Relaxed structures: P42/mnm TaO2(100) on Pnma LaBO3(011)

4 cells of TaO2(100) on 1 of LaBO3(011), with [001] along [100]; the film is strained by +1.7% and −2.1% in the plane and +0.4% along its normal. The learned potential PET-MAD placed the film on the substrate, for up to three pairs of terminations. DFT then relaxed up to 6 Å on each side of the interface, with the rest of the substrate held and the rest of the film rigid, and the same atoms of each slab alone.

The interface (20 B, 20 La, 100 O and 20 Ta atoms), relaxed in r2SCAN+rVV10:
160
Lattice="5.8061 0 0 0 9.6911 0 0 0 48" pbc="T T F"
O 0.727 4.837 6.961
O 2.171 9.682 6.961
La 1.467 2.445 7.135
La 1.441 7.288 7.135
O 5.331 1.282 7.699
O 3.381 3.667 7.731
O 3.382 6.127 7.699
O 5.33 8.512 7.73
B 5.327 0.061 8.319
B 0.54 4.844 8.306
B 3.384 4.907 8.32
B 2.359 9.689 8.305
O 2.374 1.191 9.009
O 0.569 3.669 9.043
O 0.53 6.037 9.009
O 2.335 8.514 9.042
O 5.257 0.079 9.716
O 3.453 4.925 9.717
La 4.335 2.51 9.807
La 4.377 7.358 9.806
La 1.395 0.188 11.241
La 1.51 5.034 11.242
O 2.369 2.578 11.379
O 0.535 7.423 11.379
O 5.233 3.931 11.934
O 3.476 8.776 11.934
O 5.295 1.551 12.014
O 3.414 6.396 12.014
B 5.318 2.768 12.655
B 3.391 7.614 12.655
B 2.415 2.611 12.752
B 0.488 7.457 12.752
O 2.392 3.829 13.393
O 0.511 8.674 13.393
O 2.33 1.448 13.473
O 0.573 6.294 13.473
O 5.295 2.801 14.03
O 3.414 7.647 14.03
La 4.394 0.348 14.156
La 4.315 5.194 14.156
La 1.412 2.878 15.592
La 1.491 7.724 15.592
O 0.511 0.425 15.718
O 2.392 5.271 15.718
O 3.476 1.778 16.274
O 5.233 6.623 16.274
O 5.295 4.243 16.355
O 3.414 9.089 16.355
B 3.391 0.615 16.996
B 5.318 5.461 16.996
B 0.488 0.458 17.093
B 2.415 5.304 17.093
O 0.511 1.676 17.734
O 2.392 6.521 17.734
O 2.33 4.141 17.814
O 0.573 8.987 17.814
O 3.414 0.648 18.371
O 5.295 5.494 18.371
La 4.394 3.041 18.497
La 4.315 7.886 18.497
La 1.491 0.725 19.933
La 1.412 5.571 19.933
O 0.511 3.118 20.059
O 2.392 7.963 20.059
O 3.476 4.471 20.616
O 5.233 9.316 20.616
O 3.414 2.091 20.696
O 5.295 6.936 20.696
B 3.391 3.308 21.337
B 5.318 8.153 21.337
B 0.488 3.151 21.434
B 2.415 7.996 21.434
O 0.511 4.368 22.075
O 2.392 9.214 22.075
O 0.573 1.988 22.155
O 2.33 6.834 22.155
O 3.435 3.341 22.711
O 5.274 8.187 22.711
La 4.298 0.886 22.834
La 4.412 5.732 22.834
La 1.473 3.399 24.284
La 1.432 8.245 24.283
O 2.391 0.97 24.396
O 0.514 5.815 24.394
O 5.238 2.249 25.035
O 3.39 4.754 25.047
O 3.473 7.095 25.035
O 5.321 9.6 25.047
B 2.38 1.007 25.795
B 5.266 1.081 25.77
B 0.525 5.852 25.793
B 3.444 5.927 25.769
O 2.342 2.246 26.376
O 0.547 4.648 26.436
O 0.563 7.092 26.374
O 2.358 9.493 26.437
La 4.337 3.501 26.906
La 4.376 8.345 26.906
O 5.059 1.066 27.132
O 3.652 5.912 27.131
O 3.061 2.942 29.106
O 5.697 3.001 29.129
O 3.025 7.848 29.131
O 5.661 7.784 29.104
Ta 1.468 2.499 29.988
Ta 1.447 7.345 29.989
Ta 4.38 1.978 30.314
Ta 4.342 6.823 30.315
O 0.262 1.046 30.707
O 2.692 1.036 30.698
O 0.224 5.882 30.701
O 2.654 5.891 30.706
O 4.355 3.386 31.52
O 1.464 3.607 31.48
O 4.368 8.232 31.52
O 1.45 8.453 31.48
Ta 3.046 4.799 32.414
Ta 5.667 4.799 32.41
Ta 3.054 9.645 32.41
Ta 5.676 9.645 32.414
O 1.464 1.053 33.346
O 1.452 5.898 33.346
O 4.357 1.109 33.501
O 4.363 5.954 33.501
O 0.018 3.502 33.907
O 2.9 3.512 33.918
O 2.899 8.347 33.906
O 0.017 8.358 33.918
Ta 1.459 2.403 34.908
Ta 4.362 2.403 34.908
Ta 1.459 7.248 34.908
Ta 4.362 7.248 34.908
O 0.005 1.322 35.929
O 2.908 1.322 35.929
O 0.005 6.167 35.929
O 2.908 6.167 35.929
O 1.46 3.704 36.423
O 4.363 3.704 36.423
O 1.46 8.549 36.423
O 4.363 8.549 36.423
Ta 0.01 0.001 37.384
Ta 2.913 0.001 37.384
Ta 0.01 4.847 37.384
Ta 2.913 4.847 37.384
O 1.457 1.16 38.392
O 4.36 1.16 38.392
O 1.457 6.006 38.392
O 4.36 6.006 38.392
O 0.004 3.709 39.073
O 2.907 3.709 39.073
O 0.004 8.555 39.073
O 2.907 8.555 39.073
Ta 1.458 2.459 39.779
Ta 4.361 2.459 39.779
Ta 1.458 7.304 39.779
Ta 4.361 7.304 39.779
O 0.007 2.023 40.989
O 2.91 2.023 40.989
O 0.007 6.869 40.989
O 2.91 6.869 40.989

The strained slab of P42/mnm TaO2(100) alone (40 O and 20 Ta atoms), relaxed in r2SCAN+rVV10:
60
Lattice="5.8061 0 0 0 9.6911 0 0 0 25.6" pbc="T T F"
O 3.001 2.82 6.759
O 5.728 2.819 6.759
O 3.001 7.665 6.759
O 5.728 7.665 6.759
Ta 1.461 2.504 7.788
Ta 1.461 7.349 7.788
Ta 4.364 2.05 8.04
Ta 4.364 6.896 8.04
O 0.233 1.074 8.492
O 2.69 1.073 8.491
O 0.233 5.919 8.492
O 2.69 5.919 8.492
O 4.365 3.482 9.212
O 1.461 3.676 9.241
O 4.365 8.327 9.212
O 1.461 8.521 9.241
Ta 3.055 0.002 10.19
Ta 5.673 0.002 10.19
Ta 3.055 4.848 10.19
Ta 5.673 4.848 10.19
O 1.462 1.096 11.126
O 1.461 5.942 11.126
O 4.364 1.157 11.276
O 4.364 6.003 11.276
O 0.024 3.542 11.676
O 2.899 3.542 11.676
O 0.024 8.388 11.676
O 2.899 8.387 11.675
Ta 1.462 2.447 12.684
Ta 4.366 2.447 12.684
Ta 1.462 7.293 12.684
Ta 4.366 7.293 12.684
O 0.008 1.366 13.706
O 2.911 1.366 13.706
O 0.008 6.212 13.706
O 2.911 6.212 13.706
O 1.463 3.748 14.199
O 4.366 3.748 14.199
O 1.463 8.594 14.199
O 4.366 8.594 14.199
Ta 0.013 0.046 15.16
Ta 2.916 0.046 15.16
Ta 0.013 4.891 15.16
Ta 2.916 4.891 15.16
O 1.46 1.204 16.168
O 4.363 1.204 16.168
O 1.46 6.05 16.168
O 4.363 6.05 16.168
O 0.007 3.754 16.849
O 2.91 3.754 16.849
O 0.007 8.599 16.849
O 2.91 8.599 16.849
Ta 1.461 2.503 17.555
Ta 4.364 2.503 17.555
Ta 1.461 7.349 17.555
Ta 4.364 7.349 17.555
O 0.01 2.068 18.765
O 2.913 2.068 18.765
O 0.01 6.913 18.765
O 2.913 6.913 18.765
